Relaxed structures from a DFT study of the reaction OH* + MeSO3H → O3SMe* + H2O (surface group's replacement) on hydroxylated β-Ga2O3(010), with 5.8 terminal OH and 5.8 bridging OH per nm²

They can include metastable forms and reference structures, such as a clean host or a free molecule. Learned potentials proposed many of the starting structures, and made any amorphous part.

A slab (CGa48H36O91S), relaxed in r2SCAN+rVV10 with the first 64 atoms held:
177
Lattice="11.595 0 0 -2.9132 11.8541 0 0 0 30" pbc="T T F"
H 0.086 2.013 6
H 5.876 2.017 6.003
H 3.481 5.823 6.08
H 9.279 5.826 6.08
H 0.776 6.104 6.14
H 6.575 6.106 6.142
H 3.143 9.469 6.338
H 8.938 9.467 6.337
O 2.661 6.245 6.365
O 8.458 6.245 6.366
O -0.102 5.953 6.536
O 5.697 5.956 6.537
O 2.764 10.25 6.752
O 8.56 10.249 6.75
O -0.211 1.915 6.909
O 5.583 1.913 6.912
H -0.789 7.461 7.335
H 5.008 7.463 7.335
H 4.661 0.448 7.402
H 10.461 0.448 7.402
H -1.98 11.414 7.382
H 3.818 11.414 7.382
H 4.384 3.201 7.571
H 10.173 3.206 7.567
Ga 0.117 4.928 8.009
Ga 5.914 4.929 8.009
Ga 2.827 6.977 7.999
Ga 8.624 6.977 8
O 1.466 0.061 8.066
O 7.263 0.061 8.067
O -1.32 7.886 8.054
O 4.477 7.888 8.054
O 1.3 11.826 8.139
O 7.098 11.827 8.137
O 1.547 3.789 8.156
O 7.344 3.789 8.156
O 4.306 3.982 8.152
O 10.102 3.982 8.155
O 1.374 8.075 8.207
O 7.172 8.075 8.207
Ga 1.709 9.922 8.244
Ga 7.506 9.922 8.243
Ga 1.116 1.959 8.26
Ga 6.912 1.959 8.261
Ga 2.921 4.041 9.534
Ga 8.717 4.042 9.535
Ga 4.236 1.048 9.645
Ga 10.034 1.049 9.644
O 2.686 2.036 9.598
O 8.483 2.036 9.598
O 0.06 5.902 9.586
O 5.857 5.903 9.587
O 2.857 5.961 9.554
O 8.654 5.961 9.555
Ga -0.029 7.827 9.558
Ga 5.768 7.827 9.558
O 0.17 9.835 9.603
O 5.967 9.835 9.604
Ga -1.381 10.825 9.586
Ga 4.416 10.825 9.586
O 2.834 9.941 9.747
O 8.632 9.941 9.747
O 0.026 1.931 9.768
O 5.823 1.93 9.769
O 4.152 3.981 11.048
O 9.95 3.974 11.046
O -1.291 7.88 11.037
O 4.508 7.878 11.049
O 1.544 3.849 11.132
O 7.339 3.848 11.132
Ga -0.034 4.837 11.07
Ga 5.763 4.844 11.075
Ga 2.903 7.001 11.075
Ga 8.693 7.007 11.07
O 1.333 8.014 11.141
O 7.126 8.014 11.144
O 4.275 0.047 11.189
O 10.069 0.046 11.183
Ga 1.33 1.871 11.217
Ga 7.123 1.872 11.218
Ga 1.551 9.991 11.212
Ga 7.342 9.987 11.209
O -1.401 11.816 11.155
O 4.393 11.817 11.157
Ga 2.986 4.046 12.563
Ga 8.783 4.043 12.558
O 0.048 5.899 12.573
O 5.851 5.901 12.578
O 2.817 5.961 12.594
O 8.614 5.954 12.582
Ga -0.122 7.813 12.559
Ga 5.66 7.819 12.598
O 0.089 9.801 12.648
O 5.884 9.805 12.638
Ga 4.348 1.061 12.734
Ga 10.148 1.068 12.719
O 0.168 1.925 12.737
O 5.962 1.923 12.74
O 2.774 2.061 12.657
O 8.569 2.063 12.66
O 8.501 9.944 12.742
Ga -1.483 10.813 12.707
Ga 4.319 10.815 12.709
O 2.706 9.943 12.753
O 4.291 3.994 14.005
O 10.091 3.999 14.006
O -1.424 7.845 13.995
Ga 0.079 4.902 14.1
Ga 5.865 4.91 14.107
Ga 2.821 6.957 14.147
Ga 8.586 6.952 14.125
O 4.413 7.831 14.062
O 10.06 0.035 14.238
Ga 1.41 1.906 14.247
O 1.622 3.9 14.166
O 7.42 3.91 14.172
O 1.247 7.94 14.168
O 7.047 7.949 14.174
Ga 1.423 9.948 14.223
Ga 7.229 9.952 14.217
O 4.259 0.03 14.259
Ga 7.194 1.916 14.251
O -1.437 11.839 14.251
O 4.339 11.848 14.263
Ga 3.207 3.995 15.521
Ga 8.992 3.992 15.509
Ga -0.336 7.849 15.519
O 5.805 9.728 15.519
O 2.78 2.162 15.638
O 8.569 2.157 15.641
O 5.863 5.937 15.645
O 0.076 5.963 15.633
O 0.024 9.691 15.581
O 0.037 1.956 15.667
O 5.828 1.957 15.663
O 2.817 5.853 15.66
O 8.633 5.868 15.651
Ga 5.543 7.85 15.651
O 8.542 9.929 15.737
Ga 4.21 1.029 15.822
Ga 10.012 1.031 15.79
O 2.698 9.909 15.761
Ga -1.396 10.825 15.797
Ga 4.357 10.781 15.757
H 5.763 2.734 16.249
H -0.057 2.757 16.217
H -0.397 5.463 16.342
H 3.35 6.429 16.329
H 9.144 6.4 16.338
H 5.418 5.416 16.358
H 7.993 10.333 16.447
H 2.166 10.392 16.45
O 4.529 4.018 16.88
O 10.319 4.039 16.865
O 4.145 7.592 16.897
H 3.523 8.329 16.916
O -1.512 7.602 16.95
H 9.448 8.329 16.976
O 10.188 0.019 17.285
O 6.89 8.054 17.315
O 1.561 11.826 17.275
O -1.201 11.583 17.42
O 4.571 11.252 17.523
H 1.032 0.389 17.592
H 0.685 11.657 17.669
H 6.39 11.767 17.669
H 10.015 4.023 17.776
H 4.234 4.103 17.791
H 3.755 11.607 17.904
H 5.23 10.003 18.286
S 6.635 8.278 18.739
H 8.209 10.036 18.786
O 5.493 9.298 18.976
H 8.912 8.437 19.208
C 8.065 9.11 19.344
O 6.364 7.135 19.544
H 7.902 9.316 20.4

A slab (CGa48H36O91S), relaxed in r2SCAN+rVV10 with the first 64 atoms held:
177
Lattice="11.595 0 0 -2.9132 11.8541 0 0 0 30" pbc="T T F"
H 0.086 2.013 6
H 5.876 2.017 6.003
H 3.481 5.823 6.08
H 9.279 5.826 6.08
H 0.776 6.104 6.14
H 6.575 6.106 6.142
H 3.143 9.469 6.338
H 8.938 9.467 6.337
O 2.661 6.245 6.365
O 8.458 6.245 6.366
O -0.102 5.953 6.536
O 5.697 5.956 6.537
O 2.764 10.25 6.752
O 8.56 10.249 6.75
O -0.211 1.915 6.909
O 5.583 1.913 6.912
H -0.789 7.461 7.335
H 5.008 7.463 7.335
H 4.661 0.448 7.402
H 10.461 0.448 7.402
H -1.98 11.414 7.382
H 3.818 11.414 7.382
H 4.384 3.201 7.571
H 10.173 3.206 7.567
Ga 0.117 4.928 8.009
Ga 5.914 4.929 8.009
Ga 2.827 6.977 7.999
Ga 8.624 6.977 8
O 1.466 0.061 8.066
O 7.263 0.061 8.067
O -1.32 7.886 8.054
O 4.477 7.888 8.054
O 1.3 11.826 8.139
O 7.098 11.827 8.137
O 1.547 3.789 8.156
O 7.344 3.789 8.156
O 4.306 3.982 8.152
O 10.102 3.982 8.155
O 1.374 8.075 8.207
O 7.172 8.075 8.207
Ga 1.709 9.922 8.244
Ga 7.506 9.922 8.243
Ga 1.116 1.959 8.26
Ga 6.912 1.959 8.261
Ga 2.921 4.041 9.534
Ga 8.717 4.042 9.535
Ga 4.236 1.048 9.645
Ga 10.034 1.049 9.644
O 2.686 2.036 9.598
O 8.483 2.036 9.598
O 0.06 5.902 9.586
O 5.857 5.903 9.587
O 2.857 5.961 9.554
O 8.654 5.961 9.555
Ga -0.029 7.827 9.558
Ga 5.768 7.827 9.558
O 0.17 9.835 9.603
O 5.967 9.835 9.604
Ga -1.381 10.825 9.586
Ga 4.416 10.825 9.586
O 2.834 9.941 9.747
O 8.632 9.941 9.747
O 0.026 1.931 9.768
O 5.823 1.93 9.769
O -1.29 7.887 11.043
O 4.508 7.875 11.044
O 7.344 3.849 11.137
O 1.536 3.858 11.136
O 4.145 3.987 11.054
O 9.941 3.983 11.068
Ga -0.045 4.848 11.081
Ga 5.767 4.838 11.077
Ga 2.899 7.002 11.071
Ga 8.701 6.998 11.075
O 1.33 8.015 11.143
O 7.129 8.002 11.135
O -1.404 11.829 11.142
O 4.269 0.045 11.184
O 10.081 0.04 11.182
Ga 1.327 1.886 11.216
Ga 7.131 1.878 11.214
Ga 1.55 9.99 11.208
Ga 7.343 9.981 11.209
O 4.399 11.815 11.151
O 8.579 2.046 12.646
Ga 8.793 4.047 12.618
Ga 2.976 4.059 12.571
O 0.024 5.904 12.591
O 5.845 5.879 12.595
O 2.799 5.973 12.596
O 8.631 5.97 12.598
Ga -0.125 7.823 12.572
Ga 5.681 7.794 12.569
O 5.899 9.785 12.636
Ga 4.351 1.074 12.713
Ga 10.154 1.056 12.722
O 0.163 1.939 12.743
O 5.97 1.92 12.736
O 2.77 2.068 12.652
O 0.096 9.816 12.651
O 2.709 9.948 12.739
O 8.514 9.922 12.737
Ga -1.483 10.809 12.67
Ga 4.334 10.795 12.693
O 4.253 4.006 14.022
O -1.405 7.91 14.034
O 4.395 7.855 14.017
O 10.034 3.991 14.094
Ga 5.87 4.84 14.115
Ga 0.016 4.881 14.113
Ga 2.801 6.983 14.132
Ga 8.625 6.965 14.138
O 10.102 0.002 14.227
Ga 1.405 1.927 14.24
Ga 7.263 1.885 14.218
O 1.6 3.923 14.183
O 7.442 3.894 14.169
O 7.062 7.946 14.162
O 1.247 7.981 14.164
Ga 7.244 9.934 14.226
Ga 1.458 9.976 14.22
O -1.437 11.838 14.215
O 4.386 11.808 14.236
O 4.259 0.05 14.254
Ga 3.17 4.039 15.549
Ga 5.512 7.832 15.533
Ga -0.28 7.851 15.54
O 5.878 2.008 15.577
O 8.618 2.09 15.607
O 2.769 2.172 15.607
O 5.903 5.942 15.601
O 0.122 5.98 15.605
O 0.08 9.721 15.642
O 5.855 9.682 15.577
Ga 4.272 1.146 15.737
O 0.096 1.897 15.744
Ga 8.889 3.988 15.698
O 2.833 5.945 15.674
O 8.722 5.931 15.66
O 2.769 9.908 15.714
Ga -1.404 10.754 15.682
Ga 10.045 0.985 15.794
O 8.553 9.922 15.794
Ga 4.427 10.815 15.79
H -0.117 2.759 16.19
H -0.33 5.464 16.318
H 5.53 5.452 16.369
H 3.377 6.432 16.357
H 9.194 6.44 16.373
H 6.205 2.235 16.481
H 2.245 10.16 16.492
H 8.022 10.435 16.479
O 10.481 3.998 16.796
O 4.384 4.057 16.938
O 4.463 7.533 17.028
H 1.271 0.816 17.109
O -1.309 7.565 17.056
O 7.332 11.773 17.246
O 4.179 0.194 17.318
O 7.642 4.117 17.31
O -1.213 11.806 17.263
H 2.723 0.101 17.444
H -1.755 8.337 17.416
H 4.181 8.314 17.512
O 4.618 11.459 17.456
H 7.184 0.493 17.64
H 6.433 11.539 17.56
H 10.292 4.042 17.736
H 4.121 4.331 17.821
H 4.682 0.644 18.01
O 6.503 2.11 18.107
S 7.154 3.374 18.508
H 9.218 2.238 18.759
C 8.601 2.87 19.399
O 6.363 4.202 19.369
H 9.132 3.763 19.727
H 8.268 2.303 20.266

A slab (CGa48H36O91S), relaxed in r2SCAN+rVV10 with the first 64 atoms held:
177
Lattice="11.595 0 0 -2.9132 11.8541 0 0 0 30" pbc="T T F"
H 0.086 2.013 6
H 5.876 2.017 6.003
H 3.481 5.823 6.08
H 9.279 5.826 6.08
H 0.776 6.104 6.14
H 6.575 6.106 6.142
H 3.143 9.469 6.338
H 8.938 9.467 6.337
O 2.661 6.245 6.365
O 8.458 6.245 6.366
O -0.102 5.953 6.536
O 5.697 5.956 6.537
O 2.764 10.25 6.752
O 8.56 10.249 6.75
O -0.211 1.915 6.909
O 5.583 1.913 6.912
H -0.789 7.461 7.335
H 5.008 7.463 7.335
H 4.661 0.448 7.402
H 10.461 0.448 7.402
H -1.98 11.414 7.382
H 3.818 11.414 7.382
H 4.384 3.201 7.571
H 10.173 3.206 7.567
Ga 0.117 4.928 8.009
Ga 5.914 4.929 8.009
Ga 2.827 6.977 7.999
Ga 8.624 6.977 8
O 1.466 0.061 8.066
O 7.263 0.061 8.067
O -1.32 7.886 8.054
O 4.477 7.888 8.054
O 1.3 11.826 8.139
O 7.098 11.827 8.137
O 1.547 3.789 8.156
O 7.344 3.789 8.156
O 4.306 3.982 8.152
O 10.102 3.982 8.155
O 1.374 8.075 8.207
O 7.172 8.075 8.207
Ga 1.709 9.922 8.244
Ga 7.506 9.922 8.243
Ga 1.116 1.959 8.26
Ga 6.912 1.959 8.261
Ga 2.921 4.041 9.534
Ga 8.717 4.042 9.535
Ga 4.236 1.048 9.645
Ga 10.034 1.049 9.644
O 2.686 2.036 9.598
O 8.483 2.036 9.598
O 0.06 5.902 9.586
O 5.857 5.903 9.587
O 2.857 5.961 9.554
O 8.654 5.961 9.555
Ga -0.029 7.827 9.558
Ga 5.768 7.827 9.558
O 0.17 9.835 9.603
O 5.967 9.835 9.604
Ga -1.381 10.825 9.586
Ga 4.416 10.825 9.586
O 2.834 9.941 9.747
O 8.632 9.941 9.747
O 0.026 1.931 9.768
O 5.823 1.93 9.769
O 4.151 3.977 11.045
O 9.947 3.98 11.048
O -1.293 7.878 11.042
O 4.505 7.883 11.041
O 1.542 3.846 11.13
O 7.339 3.848 11.136
Ga -0.034 4.836 11.066
Ga 5.761 4.837 11.067
Ga 2.898 7.003 11.074
Ga 8.695 7 11.078
O 1.33 8.013 11.138
O 7.128 8.016 11.142
O 4.278 0.048 11.19
O 10.071 0.046 11.188
Ga 1.331 1.866 11.218
Ga 7.128 1.87 11.22
Ga 1.547 9.991 11.212
Ga 7.35 9.991 11.213
O -1.401 11.811 11.157
O 4.397 11.817 11.153
Ga 2.986 4.042 12.559
Ga 8.785 4.044 12.564
O 0.049 5.899 12.566
O 5.851 5.905 12.564
O 2.822 5.961 12.594
O 8.61 5.962 12.602
Ga -0.125 7.815 12.568
Ga 5.671 7.82 12.568
O 0.09 9.798 12.648
Ga 4.355 1.061 12.738
Ga 10.153 1.06 12.732
O 0.175 1.916 12.742
O 5.971 1.922 12.745
O 2.779 2.056 12.653
O 8.576 2.058 12.661
O 5.887 9.802 12.658
O 2.705 9.94 12.744
O 8.504 9.942 12.746
Ga -1.478 10.812 12.714
Ga 4.315 10.81 12.7
O 4.308 3.994 13.99
O 10.09 4.003 14.003
O -1.408 7.842 14.028
O 4.387 7.844 14.023
Ga 0.087 4.884 14.082
Ga 5.887 4.894 14.079
Ga 2.802 6.953 14.145
Ga 8.598 6.966 14.147
O 1.647 3.91 14.152
O 7.438 3.903 14.175
O 1.247 7.939 14.16
O 7.04 7.952 14.169
Ga 1.436 9.962 14.232
Ga 7.241 9.954 14.235
O 4.27 0.031 14.259
O 10.059 0.028 14.258
Ga 1.426 1.892 14.25
Ga 7.207 1.899 14.253
O -1.432 11.822 14.266
O 4.361 11.827 14.25
Ga 3.224 3.993 15.504
Ga 9.015 3.995 15.521
Ga -0.282 7.842 15.536
Ga 5.488 7.841 15.544
O 0.029 1.986 15.621
O 2.793 2.169 15.618
O 8.582 2.159 15.641
O 0.12 5.94 15.602
O 5.933 5.949 15.598
O 0.051 9.691 15.588
O 5.839 9.692 15.635
O 5.849 1.929 15.697
O 2.881 5.875 15.677
O 8.665 5.891 15.682
O 2.771 9.852 15.692
O 8.543 9.872 15.721
Ga 4.201 1 15.844
Ga 10.028 1.034 15.812
Ga -1.399 10.791 15.813
Ga 4.381 10.783 15.773
H 0.002 2.736 16.239
H 5.691 2.768 16.184
H -0.331 5.459 16.335
H 5.487 5.467 16.332
H 3.444 6.383 16.355
H 9.191 6.396 16.368
H 2.287 10.03 16.525
H 8.02 10.257 16.458
O 4.581 4.018 16.831
O 10.328 4.035 16.879
O 4.451 7.442 17.021
O -1.327 7.502 17.029
H 6.992 0.796 17.11
O 4.373 0.041 17.338
O 10.283 0.027 17.293
O 4.507 11.799 17.294
O -1.305 11.531 17.442
H 3.943 8.151 17.451
H -1.6 8.272 17.535
H 0.756 0.041 17.715
H 4.308 3.889 17.744
H 0.582 11.738 17.725
H 6.507 11.75 17.711
H 10.025 4.082 17.789
O 2.869 9.242 18.395
H 4 11.394 18.625
O 3.745 11.169 19.607
H 5.33 8.841 19.652
S 3.152 9.746 19.729
C 4.507 8.804 20.363
H 4.16 7.78 20.486
O 2.104 9.746 20.694
H 4.797 9.228 21.322

A slab (CGa48H36O91S), relaxed in r2SCAN+rVV10 with the first 64 atoms held:
177
Lattice="11.595 0 0 -2.9132 11.8541 0 0 0 30" pbc="T T F"
H 0.086 2.013 6
H 5.876 2.017 6.003
H 3.481 5.823 6.08
H 9.279 5.826 6.08
H 0.776 6.104 6.14
H 6.575 6.106 6.142
H 3.143 9.469 6.338
H 8.938 9.467 6.337
O 2.661 6.245 6.366
O 8.458 6.245 6.366
O -0.102 5.953 6.536
O 5.697 5.956 6.538
O 8.56 10.249 6.75
O 2.764 10.25 6.752
O -0.211 1.915 6.909
O 5.583 1.913 6.912
H -0.789 7.461 7.334
H 5.008 7.463 7.335
H 4.661 0.448 7.402
H 10.461 0.448 7.402
H -1.98 11.414 7.382
H 3.818 11.414 7.382
H 4.384 3.201 7.571
H 10.173 3.206 7.567
Ga 0.117 4.928 8.009
Ga 5.914 4.929 8.009
Ga 2.827 6.977 7.999
Ga 8.624 6.977 8
O 1.466 0.061 8.066
O 7.262 0.062 8.067
O -1.32 7.886 8.054
O 4.476 7.888 8.054
O 1.3 11.826 8.138
O 7.098 11.827 8.137
O 1.547 3.789 8.156
O 7.344 3.789 8.156
O 4.306 3.982 8.152
O 10.102 3.982 8.155
O 1.374 8.075 8.206
O 7.172 8.075 8.206
Ga 1.709 9.922 8.244
Ga 7.506 9.922 8.244
Ga 1.116 1.959 8.26
Ga 6.912 1.959 8.261
Ga 2.921 4.041 9.534
Ga 8.717 4.042 9.535
Ga 4.236 1.048 9.644
Ga 10.034 1.049 9.644
O 2.686 2.036 9.598
O 8.483 2.036 9.598
O 0.06 5.902 9.586
O 5.857 5.903 9.587
O 2.857 5.961 9.554
O 8.654 5.961 9.554
Ga -0.03 7.827 9.558
Ga 5.768 7.827 9.558
O 0.17 9.834 9.603
O 5.967 9.835 9.604
Ga -1.381 10.825 9.586
Ga 4.416 10.825 9.586
O 2.834 9.941 9.747
O 8.632 9.941 9.747
O 0.026 1.931 9.768
O 5.823 1.93 9.769
O 9.943 3.983 11.049
O 4.509 7.883 11.039
O 1.542 3.844 11.127
O 7.333 3.857 11.132
O 4.153 3.979 11.054
Ga -0.035 4.836 11.062
Ga 5.757 4.852 11.088
Ga 2.894 7.014 11.055
Ga 8.709 7.006 11.073
O -1.282 7.884 11.058
O 1.329 8.016 11.142
O 7.134 8.013 11.14
O 4.277 0.042 11.184
O 10.069 0.046 11.189
Ga 1.329 1.869 11.219
Ga 7.121 1.872 11.214
Ga 1.545 9.985 11.213
Ga 7.352 9.993 11.215
O -1.405 11.813 11.156
O 4.395 11.815 11.154
O 8.559 2.064 12.648
Ga 2.984 4.038 12.569
Ga 8.761 4.06 12.556
O 0.053 5.896 12.564
O 5.851 5.907 12.603
O 2.828 5.956 12.555
O 8.625 5.979 12.599
Ga -0.13 7.819 12.615
Ga 5.687 7.817 12.551
O 0.093 9.809 12.646
Ga 4.348 1.051 12.73
Ga 10.142 1.071 12.728
O 0.165 1.92 12.734
O 5.952 1.935 12.737
O 2.782 2.055 12.65
O 5.898 9.791 12.653
O 2.708 9.942 12.748
Ga -1.475 10.814 12.713
Ga 4.324 10.802 12.7
O 8.51 9.932 12.757
O 4.279 4.044 14.035
O 10.053 3.981 13.993
Ga 0.05 4.845 14.048
O 4.388 7.846 14.014
O 1.607 3.865 14.138
Ga 2.797 6.972 14.075
O -1.354 7.832 14.1
Ga 7.204 1.91 14.217
O 7.414 3.931 14.16
Ga 5.87 4.923 14.156
Ga 8.652 6.963 14.156
O 7.067 7.938 14.194
O 1.259 7.963 14.157
Ga 1.428 9.96 14.228
Ga 7.261 9.972 14.244
O 4.383 11.836 14.232
O 4.29 0.04 14.267
O 10.066 0.044 14.255
Ga 1.414 1.893 14.251
O -1.437 11.836 14.255
Ga 3.198 3.99 15.545
Ga 8.976 4.005 15.521
Ga 5.526 7.853 15.482
O 2.815 2.159 15.618
O 8.553 2.167 15.618
O 0.077 5.891 15.584
O 2.691 5.874 15.578
O 0.041 9.729 15.569
O 5.838 9.7 15.577
O 0.039 1.958 15.66
O 5.855 2.03 15.664
O 8.598 5.873 15.681
O 5.762 5.98 15.716
Ga -0.211 7.859 15.707
Ga 4.252 1.05 15.831
Ga 10.004 1.059 15.812
H 1.745 5.939 15.85
O 2.777 9.904 15.758
O 8.534 9.942 15.788
Ga -1.389 10.829 15.813
Ga 4.423 10.855 15.792
H -0.027 2.742 16.241
H -0.324 5.36 16.322
H 9.148 6.427 16.349
H 5.196 5.444 16.376
H 6.381 1.947 16.475
H 2.221 10.339 16.455
H 7.995 10.413 16.479
H 3.513 8.584 16.663
O 10.324 3.981 16.831
O 4.294 4.282 17.021
O -1.602 7.58 16.951
O 4.267 8.033 16.99
H 9.391 8.336 16.96
O 1.267 7.766 17.164
O 1.589 11.846 17.28
O 4.475 11.774 17.342
O 7.275 11.842 17.256
O -1.157 11.596 17.423
H 3.831 7.357 17.591
H 1.001 0.272 17.698
H 10.156 4.243 17.74
H 3.803 4.73 17.724
H 0.708 11.699 17.675
H 6.413 11.724 17.689
H 3.594 11.79 17.746
O 0.679 5.631 18.254
S 1.414 6.87 18.358
O 2.844 6.676 18.64
H -0.314 7.977 19.448
C 0.733 7.802 19.69
H 1.275 8.742 19.77
H 0.835 7.216 20.601

A slab (CGa48H34O90S), relaxed in r2SCAN+rVV10 with the first 64 atoms held:
174
Lattice="11.595 0 0 -2.9132 11.8541 0 0 0 30" pbc="T T F"
H 0.086 2.013 6
H 5.876 2.017 6.003
H 3.481 5.823 6.08
H 9.279 5.826 6.08
H 0.776 6.104 6.14
H 6.575 6.106 6.142
H 3.143 9.469 6.338
H 8.938 9.467 6.337
O 2.661 6.245 6.365
O 8.458 6.245 6.366
O -0.102 5.953 6.536
O 5.697 5.956 6.537
O 2.764 10.25 6.752
O 8.56 10.249 6.75
O -0.211 1.915 6.909
O 5.583 1.913 6.912
H -0.789 7.461 7.335
H 5.008 7.463 7.335
H 4.661 0.448 7.402
H 10.461 0.448 7.402
H -1.98 11.414 7.382
H 3.818 11.414 7.382
H 4.384 3.201 7.571
H 10.173 3.206 7.567
Ga 0.117 4.928 8.009
Ga 5.914 4.929 8.009
Ga 2.827 6.977 7.999
Ga 8.624 6.977 8
O 1.466 0.061 8.066
O 7.263 0.061 8.067
O -1.32 7.886 8.054
O 4.477 7.888 8.054
O 1.3 11.826 8.139
O 7.098 11.827 8.137
O 1.547 3.789 8.156
O 7.344 3.789 8.156
O 4.306 3.982 8.152
O 10.102 3.982 8.155
O 1.374 8.075 8.207
O 7.172 8.075 8.207
Ga 1.709 9.922 8.244
Ga 7.506 9.922 8.243
Ga 1.116 1.959 8.26
Ga 6.912 1.959 8.261
Ga 2.921 4.041 9.534
Ga 8.717 4.042 9.535
Ga 4.236 1.048 9.645
Ga 10.034 1.049 9.644
O 2.686 2.036 9.598
O 8.483 2.036 9.598
O 0.06 5.902 9.586
O 5.857 5.903 9.587
O 2.857 5.961 9.554
O 8.654 5.961 9.555
Ga -0.029 7.827 9.558
Ga 5.768 7.827 9.558
O 0.17 9.835 9.603
O 5.967 9.835 9.604
Ga -1.381 10.825 9.586
Ga 4.416 10.825 9.586
O 2.834 9.941 9.747
O 8.632 9.941 9.747
O 0.026 1.931 9.768
O 5.823 1.93 9.769
O 9.946 3.973 11.048
O -1.288 7.878 11.042
O 7.334 3.847 11.13
O 1.543 3.851 11.129
O 4.146 3.985 11.051
Ga -0.039 4.831 11.061
Ga 5.759 4.841 11.07
Ga 2.902 6.999 11.078
Ga 8.695 7.008 11.069
O 4.507 7.88 11.054
O 1.334 8.012 11.141
O 7.127 8.015 11.139
O 4.278 0.045 11.19
O 10.069 0.047 11.186
Ga 1.334 1.867 11.217
Ga 7.123 1.867 11.222
Ga 1.556 9.991 11.216
Ga 7.345 9.99 11.208
O -1.396 11.812 11.157
O 4.392 11.813 11.159
Ga 8.77 4.041 12.557
Ga 2.972 4.05 12.563
O 0.06 5.895 12.563
O 5.846 5.906 12.569
O 2.833 5.978 12.61
O 8.613 5.956 12.58
Ga -0.109 7.809 12.561
Ga 5.668 7.821 12.587
O 5.888 9.8 12.642
Ga 4.35 1.064 12.734
Ga 10.148 1.074 12.723
O 0.17 1.925 12.73
O 5.965 1.925 12.745
O 2.776 2.058 12.65
O 8.569 2.063 12.657
O 0.097 9.79 12.655
O 8.51 9.942 12.737
Ga -1.47 10.81 12.711
Ga 4.32 10.816 12.72
O 2.714 9.925 12.75
O 4.275 4.017 13.999
O 10.077 4.019 14.002
O -1.393 7.809 14.013
O 1.617 3.882 14.148
Ga 0.077 4.875 14.07
Ga 5.87 4.892 14.084
Ga 8.608 6.943 14.127
O 4.436 7.838 14.111
O 7.069 7.943 14.147
O 10.071 0.051 14.247
Ga 1.403 1.89 14.249
O 7.423 3.909 14.164
Ga 2.851 6.976 14.166
O 1.259 7.928 14.193
Ga 1.444 9.957 14.236
Ga 7.246 9.987 14.211
O 4.263 0.03 14.254
Ga 7.198 1.893 14.264
O -1.44 11.825 14.261
O 4.352 11.828 14.27
Ga 3.225 3.965 15.522
Ga 8.991 3.994 15.516
Ga -0.313 7.867 15.532
O 5.854 9.735 15.535
O 0.013 1.973 15.63
O 5.804 1.976 15.641
O 2.778 2.15 15.625
O 8.572 2.17 15.634
O 0.151 5.919 15.648
O 5.805 5.936 15.604
Ga 5.674 7.86 15.577
O 0.03 9.703 15.583
O 2.746 5.846 15.684
O 8.628 5.876 15.661
O 2.736 9.872 15.722
O 8.563 9.857 15.694
Ga 4.208 1.012 15.829
Ga 10.002 1.025 15.822
Ga -1.414 10.815 15.818
Ga 4.381 10.772 15.81
H 1.795 5.9 15.939
H -0.021 2.735 16.235
H 5.788 2.717 16.271
H -0.385 5.422 16.332
H 5.355 5.402 16.312
H 9.135 6.39 16.361
H 8.015 10.101 16.466
H 2.211 10.231 16.472
O 4.527 4.032 16.873
O 10.331 4.075 16.86
O -1.367 7.478 17.003
O 4.565 7.836 17.249
O 10.211 0.051 17.322
O 1.515 11.839 17.294
O 6.922 7.841 17.407
H -1.851 8.221 17.376
O -1.279 11.545 17.45
O 4.537 11.542 17.432
H 0.794 0.079 17.728
H 6.608 0.061 17.724
H 4.283 4.361 17.744
H 0.646 11.702 17.71
H 6.411 11.781 17.702
H 10.029 4.115 17.771
S 5.7 7.632 18.226
H 5.499 9.89 18.818
O 5.624 6.386 18.936
C 5.586 8.959 19.376
H 4.699 8.795 19.984
H 6.482 8.939 19.994
